Relaxed point defects in In2SeS (Pmn21)

Each is one defect in a periodic cell, named by the atoms that it adds and removes. Nearby atoms may have rearranged, and its site needn't be the most stable one. Unless it was free, the lattice is the bulk crystal's, which may come from another functional.

One Se vacancy (In32S16Se15), relaxed in r2SCAN+rVV10:
63
Lattice="8.0839 9.1312 0 0 -18.2625 0 -16.1679 -9.1312 -10.8791" pbc="T T T"
In -8.084 -14.139 -9.825
In -8.084 -18.775 -9.605
In -12.071 -18.721 -9.563
In -12.181 -9.589 -9.563
In -8.084 -9.582 -9.577
In -8.084 -5.144 -9.587
In -12.152 -23.452 -9.522
In -12.099 -14.321 -9.522
S -10.141 -21.875 -9.169
S -10.036 -17.179 -9.166
S -6.132 -17.179 -9.166
S -10.144 -8.048 -9.163
S -6.024 -8.048 -9.163
S -6.027 -3.613 -9.169
S -10.039 -12.768 -9.079
S -6.129 -12.768 -9.079
Se -8.084 -19.557 -7.077
Se -4.228 -14.977 -6.992
Se -4.018 -10.356 -7.043
Se -8.084 -10.293 -7.04
Se -8.084 -5.823 -7.037
Se -3.856 -5.845 -6.992
Se -4.066 -1.225 -7.043
In -9.581 -16.454 -6.725
In -6.586 -16.454 -6.725
In -2.026 -12.134 -6.724
In -6.054 -11.999 -6.67
In -5.968 -7.482 -6.694
In -6.058 -3.003 -6.724
In -2.03 -2.868 -6.67
In -2.116 1.649 -6.694
In -6.067 -17.723 -4.22
In -6.038 -8.63 -4.15
In -2.017 -8.592 -4.22
In -2.046 0.501 -4.15
In -6.054 -13.149 -4.126
In -2.029 -13.121 -4.107
In -6.054 -3.99 -4.107
In -2.03 -4.018 -4.126
S 0 -14.703 -3.784
S 0 -5.568 -3.808
S -4.056 -19.32 -3.723
S -4.037 -14.702 -3.721
S -4.028 -10.188 -3.723
S 0 -10.188 -3.733
S -4.047 -5.571 -3.721
S 0 -1.034 -3.736
Se -2.053 -17.062 -1.612
Se -2.009 -12.458 -1.551
Se 2.009 -12.458 -1.551
Se -2.023 -7.906 -1.636
Se 2.023 -7.906 -1.636
Se -2.027 -3.346 -1.588
Se 2.027 -3.346 -1.588
Se 2.053 1.2 -1.612
In 0 -15.425 -1.399
In 0 -10.684 -1.278
In 0 -6.194 -1.319
In 4.023 -6.163 -1.268
In 0 -1.631 -1.277
In 4.06 2.968 -1.268
In 4.039 -10.734 -1.249
In 4.045 -1.603 -1.249
